Relaxed surfaces of AlReO4 (Cmmm)

Miller indices refer to the conventional cell with roughly a = 6.5 Å, b = 6.3 Å, c = 2.8 Å. A slab's termination, or an adsorbate's site, needn't be the most stable one. Unless it was free, the lattice is the bulk crystal's, which may come from another functional.

A (100) slab (16 Al, 64 O and 16 Re atoms, net moment 2.8 μB), relaxed in r2SCAN:
96
Lattice="6.3155 0 0 0 11.0634 0 0 0 27.6497" pbc="T T F"
O 3.158 0.065 7.137
O 3.158 5.466 7.137
O 3.158 2.766 7.456
O 3.158 8.298 7.482
Re 3.158 1.227 8.604
Re 3.158 4.305 8.604
O 1.197 1.374 8.689
O 5.118 1.374 8.689
O 1.197 4.158 8.689
O 5.118 4.158 8.689
Re 3.158 6.782 8.663
O 1.194 6.899 8.667
O 5.122 6.899 8.667
O 1.194 9.696 8.667
O 5.122 9.696 8.667
Re 3.158 9.813 8.663
Al 0 5.533 8.898
Al 0 11.062 8.898
Al 0 8.298 9.047
Al 0 2.766 9.062
O 3.158 2.766 9.968
O 3.158 8.298 10.014
O 3.158 0 10.162
O 3.158 5.532 10.162
O 0 5.535 10.679
O 0 11.06 10.679
O 0 2.766 10.884
O 0 8.298 10.875
Al 3.158 2.766 11.9
Al 3.158 0.002 12.037
Al 3.158 5.529 12.037
Al 3.158 8.298 11.987
O 1.915 1.376 12.08
O 4.4 1.376 12.08
O 1.915 4.156 12.08
O 4.4 4.156 12.08
O 1.915 6.903 12.09
O 4.4 6.903 12.09
O 1.915 9.693 12.09
O 4.4 9.693 12.09
Re 0 1.229 12.211
Re 0 4.303 12.211
Re 0 6.762 12.208
Re 0 9.833 12.208
O 0 2.766 13.486
O 0 8.298 13.465
O 0 5.535 13.73
O 0 11.061 13.73
O 3.158 0.003 13.92
O 3.158 5.529 13.92
O 3.158 2.766 14.184
O 3.158 8.298 14.163
Re 3.158 1.23 15.441
Re 3.158 4.301 15.441
Re 3.158 6.76 15.439
Re 3.158 9.835 15.439
O 1.243 1.371 15.56
O 5.073 1.371 15.56
O 1.243 4.161 15.56
O 5.073 4.161 15.56
Al 0 5.534 15.613
O 1.243 6.907 15.57
O 5.073 6.907 15.57
O 1.243 9.688 15.57
O 5.073 9.688 15.57
Al 0 11.061 15.613
Al 0 2.766 15.663
Al 0 8.298 15.75
O 3.158 2.766 16.774
O 3.158 8.298 16.766
O 3.158 0.003 16.971
O 3.158 5.528 16.971
O 0 0 17.488
O 0 5.532 17.488
O 0 2.766 17.636
O 0 8.298 17.682
Al 3.158 2.766 18.603
Al 3.158 8.298 18.588
Al 3.158 0.001 18.752
Al 3.158 5.53 18.752
Re 0 1.25 18.987
O 1.964 1.367 18.983
O 4.351 1.367 18.983
O 1.964 4.165 18.983
O 4.351 4.165 18.983
Re 0 4.281 18.987
Re 0 6.758 19.046
O 1.96 6.905 18.96
O 4.355 6.905 18.96
O 1.96 9.69 18.96
O 4.355 9.69 18.96
Re 0 9.837 19.046
O 0 2.766 20.168
O 0 8.298 20.194
O 0 5.597 20.513
O 0 10.998 20.513
